Relaxed structures: In0.1875Al0.125Ga0.6875As/In0.5625Ga0.4375As0.3125P0.6875 on GaAs(001)

Each layer is strained to the substrate's lattice, and an alloy is one quasirandom cell.

A superlattice of the two layers (Al2As33Ga28In18P15), relaxed in r2SCAN:
96
Lattice="7.9917 0 0 0 7.9917 0 0 0 34.9886" pbc="T T T"
In 3.989 0.019 0.745
Ga 0 4.008 0.752
Ga 3.979 3.982 0.792
In 7.982 7.972 0.769
As 1.968 3.999 2.208
As 6.008 3.974 2.191
As 5.98 0.009 2.386
As 1.996 7.986 2.387
Ga 1.965 2.045 3.692
Ga 6.008 2.047 3.703
Ga 1.977 5.943 3.7
Ga 6.002 5.937 3.677
As 3.985 2.099 5.059
As 3.995 5.889 5.061
As 7.979 5.983 5.138
As 7.986 2.002 5.152
Ga 3.992 3.994 6.56
Ga 7.988 3.997 6.556
In 3.991 7.99 6.574
Al 7.986 7.984 6.578
As 1.993 3.986 7.965
As 5.992 3.993 7.966
As 6.085 0 8.101
As 1.894 7.988 8.101
Al 1.978 2.039 9.441
Ga 6.009 2.045 9.445
Ga 1.979 5.938 9.434
Ga 6.009 5.944 9.438
As 3.992 2.079 10.822
As 3.993 5.915 10.817
As 0.001 2.106 10.868
As -0.001 5.887 10.864
Ga 3.999 4.001 12.317
Ga 7.988 3.999 12.389
In 0.002 7.991 12.375
In 3.993 7.99 12.371
As 2.026 3.999 13.775
As 5.966 4.007 13.786
As 1.999 0.002 14.006
As 5.993 7.984 13.995
Ga 2.021 2.067 15.292
Ga 5.975 2.053 15.274
Ga 2.013 5.929 15.294
Ga 5.981 5.941 15.31
As 7.984 2.116 16.645
As 4.008 2.033 16.726
As 0.011 5.882 16.685
As 3.987 5.965 16.743
Ga 3.989 0.01 18.115
In 0.028 0.022 18.164
Ga 4.038 3.993 18.185
Ga 7.96 3.978 18.192
P 5.993 4.008 19.514
As 2.011 3.924 19.566
As 5.882 7.976 19.61
As 2.131 0.094 19.677
Ga 2.089 2.052 21.12
In 5.924 2.069 21.126
In 5.952 5.918 21.176
In 2.031 5.964 21.16
As 0.118 2.003 22.528
P 3.89 2.124 22.64
P 0.011 5.992 22.635
P 3.973 5.885 22.75
In 3.943 0.037 24.099
Ga 3.939 3.977 24.119
In 0.063 4.009 24.165
In 0.073 7.981 24.159
P 5.874 3.974 25.448
P 5.985 0.019 25.55
P 2.129 3.992 25.657
P 2.031 0.009 25.77
In 5.956 2.027 27.032
Ga 2.088 5.961 27.017
In 5.908 5.965 26.994
Ga 2.048 2.038 27.05
P 0.098 2.106 28.386
As 0.099 5.889 28.408
P 3.905 1.996 28.517
P 3.892 5.995 28.532
Ga 3.928 0.006 29.843
Ga 0.011 3.936 29.849
Ga 3.982 3.988 29.829
In 0.063 0.056 29.853
P 5.984 3.988 31.099
As 2.008 3.913 31.277
As 5.889 7.976 31.26
As 2.102 0.088 31.449
In 5.92 2.087 32.755
In 5.971 5.882 32.781
Ga 2.071 2.068 32.855
In 2.008 5.932 32.891
As 0.067 2.09 34.241
P 3.922 2.126 34.311
P 7.955 5.888 34.345
P 4.02 5.871 34.389
